Relaxed structures from a DFT study of the aqueous cleavage of the Si-O bond of Si(OSiH3)F2-OSiH3 (a cluster model of SiO2) by H2F3⁻; 3 further explicit waters

They can include metastable forms and fragments. Learned potentials proposed many of the starting structures.

The reactants' complex (5 F, 14 H, 5 O and 3 Si atoms, charge -1, singlet), relaxed in B3LYP-D4 in a continuum of water:
27
pbc="F F F"
F 0.739 2.084 -2.603
Si 1.433 2.41 -1.2
F 1.928 3.925 -1.404
O 2.762 1.551 -0.985
Si 3.471 0.085 -0.673
O 0.377 2.451 -0.009
Si -0.585 1.601 1.059
F -2.295 0.046 2.935
F 0.574 -0.266 -0.965
F -1.208 -0.716 -2.337
O -2.075 -1.95 1.601
O 0.499 -2.235 0.8
O -3.271 -1.545 -0.811
H 4.92 0.368 -0.55
H 2.975 -0.471 0.602
H 3.254 -0.851 -1.795
H 0.257 0.636 1.788
H -1.684 0.971 0.309
H -1.113 2.628 1.985
H 0.585 -1.491 0.152
H -0.362 -0.491 -1.702
H -2.541 -1.806 0.735
H -2.201 -0.804 2.368
H 1.134 -2.027 1.501
H -1.118 -2.073 1.355
H -2.549 -1.217 -1.397
H -3.903 -0.812 -0.76

The products' complex (5 F, 14 H, 5 O and 3 Si atoms, charge -1, singlet), relaxed in B3LYP-D4 in a continuum of water:
27
pbc="F F F"
F 1.81 -1.313 1.853
Si 0.274 -0.966 2.515
F 0.592 -2.045 3.699
O -0.468 -1.418 1.12
Si -2.033 -1.527 0.601
O -0.687 1.06 -1.285
Si -2.106 1.778 -1.732
F -1.185 -0.578 3.28
F 0.761 0.594 2.705
F 3.352 1.402 -0.655
O 2.741 -0.899 -0.64
O 0.671 -1.045 -2.318
O 0.973 2.257 0.389
H -2.768 -2.536 1.402
H -2.735 -0.227 0.696
H -1.991 -1.966 -0.812
H -1.874 2.844 -2.742
H -2.953 0.72 -2.328
H -2.79 2.38 -0.56
H 3.095 0.378 -0.657
H 0.111 -0.304 -1.976
H 2.387 -1.09 0.257
H 0.924 1.797 1.246
H 1.865 2.037 0.041
H 0.135 -1.844 -2.194
H -0.071 1.522 -0.64
H 1.968 -1.012 -1.266

An intermediate (5 F, 14 H, 5 O and 3 Si atoms, charge -1, singlet), relaxed in B3LYP-D4 in a continuum of water:
27
pbc="F F F"
F -1.32 -2.675 1.86
Si -0.657 -1.292 1.284
F -0.226 -0.883 2.898
O 0.919 -1.269 0.794
Si 2.354 -0.915 1.528
O -1.601 0.081 1.164
Si -2.089 1.169 2.322
F 2.183 -0.514 -2.495
F -1.154 -1.769 -0.286
F -1.619 0.6 -3.265
O -1.125 1.56 -1.147
O -0.003 -1.479 -2.685
O 1.544 1.67 -0.972
H 3.405 -1.007 0.488
H 2.351 0.452 2.099
H 2.653 -1.895 2.601
H -3.038 2.082 1.642
H -0.947 1.956 2.84
H -2.783 0.481 3.435
H -1.418 1.031 -2.319
H -1.386 0.957 -0.414
H -0.13 1.635 -1.079
H 1.868 0.923 -1.522
H -0.596 -0.776 -3.042
H 1.24 -0.943 -2.575
H 1.928 2.465 -1.372
H -0.354 -1.646 -1.78

An intermediate (5 F, 14 H, 5 O and 3 Si atoms, charge -1, singlet), relaxed in B3LYP-D4 in a continuum of water:
27
pbc="F F F"
F -0.844 2.693 -0.722
Si -0.421 1.268 0.097
F -1.984 1.242 0.836
O 0.008 -0.223 0.992
Si 0.916 -0.357 2.361
O 1.209 1.273 -0.674
Si 2.405 2.406 -0.536
F -1.001 0.327 -1.177
F 0.194 2.201 1.392
F 1.783 -0.736 -1.847
O -1.24 -2.253 0.245
O -0.107 -2.686 -2.031
O -3.493 -0.968 0.354
H 0.26 0.258 3.542
H 1.06 -1.813 2.621
H 2.268 0.226 2.197
H 1.878 3.781 -0.702
H 3.116 2.317 0.762
H 3.378 2.126 -1.622
H 1.51 0.129 -1.335
H -0.89 -2.461 -0.693
H -2.186 -1.888 0.186
H -0.682 -1.416 0.566
H 0.565 -1.966 -2.029
H -0.666 -2.511 -2.805
H -3.993 -0.864 -0.47
H -3.042 -0.104 0.496

An intermediate (5 F, 14 H, 5 O and 3 Si atoms, charge -1, singlet), relaxed in B3LYP-D4 in a continuum of water:
27
pbc="F F F"
F -0.654 2.807 -0.638
Si -0.922 1.449 0.354
F -2.517 1.894 0.646
O -0.998 0.001 1.303
Si -0.54 -0.251 2.859
O 0.889 1.024 -0.06
Si 1.966 2.034 -0.869
F -1.388 0.561 -1.034
F -0.361 2.337 1.691
F 1.779 -1.196 0.333
O -1.847 -2.244 0.073
O -0.088 -0.726 -2.989
O 0.4 -2.5 -1.152
H 0.88 0.099 3.108
H -1.389 0.499 3.82
H -0.717 -1.702 3.125
H 2.084 3.327 -0.167
H 3.262 1.318 -0.82
H 1.564 2.222 -2.278
H 1.241 0.051 0.154
H -0.51 -2.504 -0.679
H -2.002 -2.891 0.778
H -1.61 -1.395 0.536
H 0.691 -0.244 -3.306
H -0.531 -0.122 -2.351
H 0.274 -1.878 -1.946
H 1.043 -1.968 -0.49

An intermediate (5 F, 14 H, 5 O and 3 Si atoms, charge -1, singlet), relaxed in B3LYP-D4 in a continuum of water:
27
pbc="F F F"
F 1.654 -2.626 0.55
Si 0.511 -1.47 0.089
F -0.291 -2.647 -0.838
O -0.45 -1.673 1.478
Si -1.962 -1.315 1.957
O -0.488 -0.225 -0.669
Si -1.553 -0.401 -1.923
F 2.356 1.185 -2.173
F 1.474 -0.253 0.806
F 1.462 3.032 -1.149
O 0.534 1.556 2.583
O 1.689 -1.239 -1.493
O -0.389 2.148 0.238
H -2.099 -1.689 3.388
H -2.982 -2.072 1.182
H -2.279 0.131 1.823
H -2.716 -1.243 -1.555
H -0.906 -0.953 -3.136
H -2.044 0.967 -2.228
H -0.066 2.066 1.199
H 2.525 -1.723 -1.396
H 1.234 2.131 2.929
H 0.998 0.799 2.164
H 1.934 2.064 -1.686
H -0.447 1.174 -0.11
H 1.93 -0.298 -1.72
H 0.371 2.576 -0.309

An intermediate (5 F, 14 H, 5 O and 3 Si atoms, charge -1, singlet), relaxed in B3LYP-D4 in a continuum of water:
27
pbc="F F F"
F 0.135 -0.542 -2.423
Si -1.004 -0.268 -1.22
F -1.93 -1.597 -1.668
O -1.92 0.087 0.176
Si -3.389 -0.311 0.761
O 0.07 1.18 -0.666
Si -0.402 2.286 0.528
F 2.571 -1.131 2.33
F -1.874 0.776 -2.213
F 0.287 -1.297 2.366
O 2.512 1.231 -1.35
O 0.071 -1.385 -0.171
O 2.746 -1.27 -0.323
H -3.659 0.555 1.936
H -4.465 -0.097 -0.243
H -3.438 -1.73 1.199
H -1.7 2.891 0.185
H -0.399 1.685 1.875
H 0.658 3.321 0.462
H 2.84 -1.255 0.661
H 1.469 -1.207 2.377
H 2.655 1.249 -2.309
H 2.759 0.318 -1.059
H 0.021 -1.309 0.831
H 1.044 1.228 -1.014
H 1.044 -1.41 -0.386
H 3.298 -2.001 -0.643
